Relaxed structures: P63/mmc YCuO2(10-10) on Fd-3m Si(100)

3 cells of YCuO2(10-10) on 8 of Si(100), with [0001] along [001]; the film is strained by +2.9% and −4.3% in the plane and +1.2% along its normal. The learned potential PET-MAD placed the film on the substrate, for up to three pairs of terminations. DFT then relaxed up to 6 Å on each side of the interface, with the rest of the substrate held and the rest of the film rigid, and the same atoms of each slab alone.

The interface (36 Cu, 16 H, 72 O, 136 Si and 36 Y atoms), relaxed in r2SCAN+rVV10:
296
Lattice="7.6806 7.6806 0 -7.6806 7.6806 0 0 0 56" pbc="T T F"
H -1.917 5.5 7.074
H 1.923 5.5 7.074
H -5.758 9.34 7.074
H -1.917 9.34 7.074
H 1.923 9.34 7.074
H 5.763 9.34 7.074
H -1.917 13.18 7.074
H 1.923 13.18 7.074
H -1.926 3.691 8.224
H 1.915 3.691 8.224
H -5.766 7.531 8.224
H -1.926 7.531 8.224
H 1.915 7.531 8.224
H 5.755 7.531 8.224
H -1.926 11.371 8.224
H 1.915 11.371 8.224
Si -1.92 2.223 8.448
Si 1.92 2.223 8.448
Si -5.761 6.063 8.448
Si -1.92 6.063 8.448
Si 1.92 6.063 8.448
Si 5.76 6.063 8.448
Si -1.92 9.904 8.448
Si 1.92 9.904 8.448
Si -0.001 1.895 9.739
Si -3.842 5.736 9.739
Si -0.001 5.736 9.739
Si 3.839 5.736 9.739
Si -3.842 9.576 9.739
Si -0.001 9.576 9.739
Si 3.839 9.576 9.739
Si -0.001 13.416 9.739
Si 0 3.818 11.095
Si -3.84 7.658 11.095
Si 0 7.658 11.095
Si 3.84 7.658 11.095
Si -3.84 11.499 11.095
Si 0 11.499 11.095
Si 3.84 11.498 11.095
Si 0 15.339 11.095
Si -1.92 3.842 12.451
Si 1.92 3.842 12.451
Si -5.761 7.683 12.451
Si -1.921 7.683 12.451
Si 1.92 7.683 12.451
Si 5.76 7.683 12.451
Si -1.92 11.523 12.451
Si 1.92 11.523 12.451
Si -1.92 1.92 13.806
Si 1.92 1.92 13.806
Si -5.76 5.76 13.806
Si -1.92 5.76 13.806
Si 1.92 5.76 13.806
Si 5.76 5.76 13.806
Si -1.92 9.601 13.806
Si 1.92 9.601 13.806
Si 0 1.92 15.164
Si -3.84 5.76 15.164
Si 0 5.76 15.164
Si 3.84 5.76 15.164
Si -3.84 9.601 15.164
Si 0 9.601 15.164
Si 3.84 9.601 15.164
Si 0 13.441 15.164
Si 0 0 16.522
Si -3.84 3.84 16.522
Si 0 3.84 16.522
Si 3.84 3.84 16.522
Si -3.84 7.681 16.522
Si 0 7.681 16.522
Si 3.84 7.681 16.522
Si 0 11.521 16.522
Si -1.92 3.84 17.879
Si 1.92 3.84 17.879
Si -5.76 7.681 17.879
Si -1.92 7.681 17.879
Si 1.92 7.681 17.879
Si 5.76 7.681 17.879
Si -1.92 11.521 17.879
Si 1.92 11.521 17.879
Si -1.92 1.92 19.237
Si 1.92 1.92 19.237
Si -5.76 5.76 19.237
Si -1.92 5.76 19.237
Si 1.92 5.76 19.237
Si 5.76 5.76 19.237
Si -1.92 9.601 19.237
Si 1.92 9.601 19.237
Si 0 1.92 20.595
Si -3.84 5.76 20.595
Si 0 5.76 20.595
Si 3.84 5.76 20.595
Si -3.84 9.601 20.595
Si 0 9.601 20.595
Si 3.84 9.601 20.595
Si 0 13.441 20.595
Si 0 0 21.953
Si -3.84 3.84 21.953
Si 0 3.84 21.953
Si 3.84 3.84 21.953
Si -3.84 7.681 21.953
Si 0 7.681 21.953
Si 3.84 7.681 21.953
Si 0 11.521 21.953
Si -1.92 3.84 23.31
Si 1.92 3.84 23.31
Si -5.76 7.681 23.31
Si -1.92 7.681 23.31
Si 1.92 7.681 23.31
Si 5.76 7.681 23.31
Si -1.92 11.521 23.31
Si 1.92 11.521 23.31
Si -1.92 1.92 24.668
Si 1.92 1.92 24.668
Si -5.76 5.76 24.668
Si -1.92 5.76 24.668
Si 1.92 5.76 24.668
Si 5.76 5.76 24.668
Si -1.92 9.601 24.668
Si 1.92 9.601 24.668
Si 0.001 5.687 25.951
Si -3.839 9.633 26.034
Si -0.012 9.622 26.038
Si 3.841 9.654 25.99
Si -0.003 13.407 26.002
Si 0.007 1.92 26.056
Si 3.857 5.704 26.07
Si -3.842 5.768 26.096
Si -0.121 7.591 27.222
Si -7.562 7.62 27.344
Si 3.896 7.716 27.27
Si -0.074 3.874 27.408
Si -3.873 7.764 27.422
Si 3.856 11.473 27.444
Si 0.043 11.552 27.439
Si -3.838 11.481 27.531
Si 1.808 7.771 28.502
Si -1.93 7.55 28.724
Si 5.9 7.866 28.681
Si 1.808 3.744 28.814
Si 1.965 11.59 28.831
Si -1.938 3.835 28.865
Si -5.749 7.703 28.867
Si -1.834 11.403 28.922
Cu 3.813 6.979 29.517
Si 1.789 5.877 29.907
Si 5.795 5.878 29.969
Si -1.04 9.367 29.968
Si 1.477 9.551 29.961
Si 1.22 1.893 30.222
Si -1.261 1.954 30.187
Si -2.6 5.728 30.178
Si -5.08 5.803 30.189
Cu 3.827 4.669 30.286
O 0.97 5.955 31.326
O 2.426 9.217 31.261
O -1.583 8.914 31.536
O -1.301 13.862 31.461
O 3.647 3.692 31.871
O 0.805 11.393 32.135
Cu -0.44 10.153 32.333
Y 1.603 4.042 32.537
Y -0.892 6.742 32.474
Y 5.408 8.009 32.54
Y -3.618 9.401 32.561
Y 2.872 10.898 32.581
Y 0.577 13.42 32.607
Cu -1.632 3.527 33.473
O -0.386 4.82 33.514
O -2.743 7.498 33.5
O 4.763 9.937 33.471
O 7.231 7.578 33.596
Cu 0.842 1.104 33.694
O 2.213 2.216 33.71
Cu -3.996 6.266 33.68
O 2.394 12.758 33.801
O 2.209 4.866 34.539
O -0.216 7.433 34.534
Cu 0.933 8.798 34.5
Cu -1.538 11.297 34.506
Cu 3.451 6.132 34.612
O 4.692 7.397 34.577
O 2.211 10.05 34.558
O -2.836 10.064 34.553
O -0.338 12.629 34.581
Y 2.921 2.986 35.648
Y 0.289 5.484 35.599
Y 6.668 6.806 35.642
Y -2.174 8.122 35.586
Y 4.122 9.383 35.602
Y 1.547 11.937 35.65
Cu -0.331 2.315 36.624
O 0.936 3.563 36.649
Cu -2.893 4.901 36.631
O -1.631 6.157 36.618
Cu -5.437 7.467 36.642
O -4.145 8.695 36.618
O 6.062 8.768 36.632
O 3.535 11.317 36.654
O 0.955 13.916 36.669
O 3.533 3.623 37.69
Cu 4.784 4.888 37.688
O 0.973 6.183 37.69
O 6.034 6.151 37.69
Cu 2.224 7.448 37.688
O -1.587 8.743 37.69
O 3.474 8.712 37.69
Cu -0.337 10.008 37.688
O 0.914 11.272 37.69
Y 1.585 4.247 38.712
Y -0.975 6.807 38.712
Y 5.424 8.089 38.711
Y -3.535 9.367 38.712
Y 2.863 10.65 38.711
Y 0.303 13.21 38.711
Cu 0.943 1.049 39.738
O 2.197 2.31 39.733
Cu -1.617 3.609 39.738
O -0.363 4.87 39.733
Cu -4.177 6.169 39.738
O -2.924 7.43 39.733
O 7.372 7.466 39.734
O 4.811 10.026 39.734
O 2.251 12.586 39.734
O 2.253 4.903 40.774
Cu 3.504 6.168 40.772
O 4.754 7.431 40.774
O -0.307 7.463 40.774
Cu 0.943 8.728 40.772
O -2.867 10.023 40.774
O 2.194 9.992 40.774
Cu -1.617 11.288 40.772
O -0.366 12.552 40.774
Y 2.866 2.967 41.796
Y 0.305 5.527 41.796
Y 6.704 6.809 41.795
Y -2.255 8.087 41.796
Y 4.144 9.37 41.795
Y 1.583 11.93 41.795
Cu -0.337 2.329 42.822
O 0.917 3.59 42.817
Cu -2.897 4.889 42.822
O -1.643 6.15 42.817
Cu -5.457 7.449 42.822
O -4.204 8.71 42.817
O 6.091 8.746 42.818
O 3.531 11.306 42.818
O 0.971 13.867 42.818
O 3.533 3.623 43.858
Cu 4.784 4.888 43.856
O 0.973 6.183 43.858
O 6.034 6.151 43.858
Cu 2.224 7.448 43.856
O -1.587 8.743 43.858
O 3.474 8.712 43.858
Cu -0.337 10.008 43.856
O 0.914 11.272 43.858
Y 1.617 4.271 44.882
Y -0.944 6.831 44.882
Y 5.393 8.066 44.881
Y -3.504 9.392 44.882
Y 2.833 10.626 44.881
Y 0.273 13.187 44.881
Cu 0.943 1.048 45.867
O 2.204 2.298 45.88
Cu -1.617 3.608 45.867
O -0.357 4.858 45.88
Cu -4.177 6.168 45.867
O -2.917 7.418 45.88
O 7.365 7.476 45.88
O 4.805 10.036 45.88
O 2.245 12.596 45.88
Cu 3.501 6.166 46.866
O 4.753 7.422 46.949
Cu 0.941 8.727 46.866
O 2.193 9.983 46.949
Cu -1.619 11.287 46.866
O -0.367 12.543 46.949
O 2.252 4.905 46.955
O -0.308 7.466 46.955
O -2.868 10.026 46.955
Y 2.738 2.835 47.943
Y 0.178 5.396 47.943
Y 6.828 6.938 47.941
Y -2.382 7.956 47.943
Y 4.268 9.499 47.941
Y 1.708 12.059 47.941
Cu -0.341 2.328 48.919
O 0.93 3.589 48.92
Cu -2.901 4.888 48.919
O -1.63 6.149 48.92
Cu -5.462 7.448 48.919
O -4.19 8.709 48.92
O 6.072 8.742 48.918
O 3.512 11.303 48.918
O 0.952 13.863 48.918

The strained slab of P63/mmc YCuO2(10-10) alone (36 Cu, 72 O and 36 Y atoms), relaxed in r2SCAN+rVV10:
144
Lattice="7.6806 7.6806 0 -7.6806 7.6806 0 0 0 30.72" pbc="T T F"
O 1.018 6.092 6.705
Cu 2.279 7.36 6.712
O 3.54 8.628 6.705
O -1.543 8.652 6.705
Cu -0.281 9.92 6.712
O -4.103 11.212 6.705
O 0.98 11.188 6.705
Cu -2.841 12.48 6.712
O -1.58 13.748 6.705
Y 1.776 4.29 7.679
Y -0.785 6.85 7.679
Y 5.344 7.87 7.677
Y -3.345 9.41 7.679
Y 2.784 10.431 7.677
Y 0.224 12.991 7.677
Cu -1.56 3.52 8.738
O -0.305 4.768 8.666
Cu -4.121 6.081 8.738
O -2.865 7.329 8.666
Cu -6.681 8.641 8.738
O -5.425 9.889 8.666
O 4.865 9.953 8.663
O 2.305 12.513 8.663
O -0.256 15.073 8.663
O 2.31 4.823 9.738
O 4.811 7.34 9.737
O -0.25 7.383 9.738
O -2.811 9.943 9.738
O 2.251 9.9 9.737
O -0.309 12.46 9.737
Cu 3.561 6.081 9.751
Cu 1 8.641 9.751
Cu -1.56 11.202 9.751
Y 0.333 5.407 10.735
Y -2.227 7.967 10.735
Y 4.228 9.317 10.733
Y -4.787 10.527 10.735
Y 1.668 11.877 10.733
Y -0.892 14.437 10.733
Cu -0.279 2.241 11.759
O 0.976 3.489 11.763
Cu -2.839 4.802 11.759
O -1.584 6.049 11.763
Cu -5.399 7.362 11.759
O -4.144 8.609 11.763
O 6.146 8.675 11.761
O 3.585 11.235 11.761
O 1.025 13.795 11.761
O 1.031 6.098 12.793
Cu 2.281 7.363 12.792
O 3.532 8.627 12.793
O -1.529 8.658 12.793
Cu -0.279 9.923 12.792
O -4.09 11.218 12.793
O 0.972 11.187 12.793
Cu -2.839 12.483 12.792
O -1.589 13.747 12.793
Y 1.643 4.162 13.815
Y -0.917 6.722 13.815
Y 5.481 8.004 13.815
Y -3.477 9.282 13.815
Y 2.921 10.565 13.815
Y 0.361 13.125 13.815
Cu -1.559 3.524 14.842
O -0.306 4.785 14.837
Cu -4.119 6.084 14.842
O -2.866 7.345 14.837
Cu -6.68 8.644 14.842
O -5.426 9.905 14.837
O 4.869 9.941 14.838
O 2.309 12.501 14.838
O -0.251 15.062 14.838
O 2.311 4.818 15.878
Cu 3.561 6.083 15.876
O 4.812 7.346 15.877
O -0.249 7.378 15.878
Cu 1.001 8.643 15.876
O -2.809 9.938 15.878
O 2.252 9.907 15.877
Cu -1.559 11.203 15.876
O -0.308 12.467 15.877
Y 0.363 5.442 16.9
Y -2.197 8.002 16.9
Y 4.201 9.284 16.899
Y -4.757 10.562 16.9
Y 1.641 11.845 16.899
Y -0.919 14.405 16.899
Cu -0.279 2.244 17.926
O 0.974 3.505 17.921
Cu -2.839 4.804 17.926
O -1.586 6.065 17.921
Cu -5.4 7.364 17.926
O -4.146 8.625 17.921
O 6.149 8.661 17.922
O 3.589 11.221 17.922
O 1.029 13.781 17.922
O 1.031 6.098 18.962
Cu 2.281 7.363 18.96
O 3.532 8.627 18.962
O -1.529 8.658 18.962
Cu -0.279 9.923 18.96
O -4.09 11.218 18.962
O 0.972 11.187 18.962
Cu -2.839 12.483 18.96
O -1.589 13.747 18.962
Y 1.674 4.186 19.985
Y -0.886 6.746 19.985
Y 5.451 7.981 19.984
Y -3.446 9.306 19.985
Y 2.89 10.541 19.984
Y 0.33 13.101 19.984
Cu -1.559 3.523 20.971
O -0.299 4.773 20.983
Cu -4.12 6.083 20.971
O -2.859 7.333 20.983
Cu -6.68 8.643 20.971
O -5.419 9.893 20.983
O 4.863 9.951 20.984
O 2.303 12.511 20.984
O -0.258 15.072 20.984
Cu 3.559 6.081 21.97
Cu 0.999 8.642 21.97
Cu -1.562 11.202 21.97
O 2.31 4.82 22.058
O 4.811 7.337 22.053
O -0.25 7.38 22.058
O -2.811 9.941 22.058
O 2.251 9.898 22.053
O -0.309 12.458 22.053
Y 0.235 5.311 23.046
Y -2.325 7.871 23.046
Y 4.326 9.414 23.045
Y -4.885 10.431 23.046
Y 1.765 11.974 23.045
Y -0.795 14.534 23.045
Cu -0.283 2.243 24.022
O 0.988 3.504 24.024
Cu -2.844 4.803 24.022
O -1.572 6.064 24.024
Cu -5.404 7.363 24.022
O -4.132 8.624 24.024
O 6.13 8.657 24.022
O 3.57 11.217 24.022
O 1.009 13.778 24.022
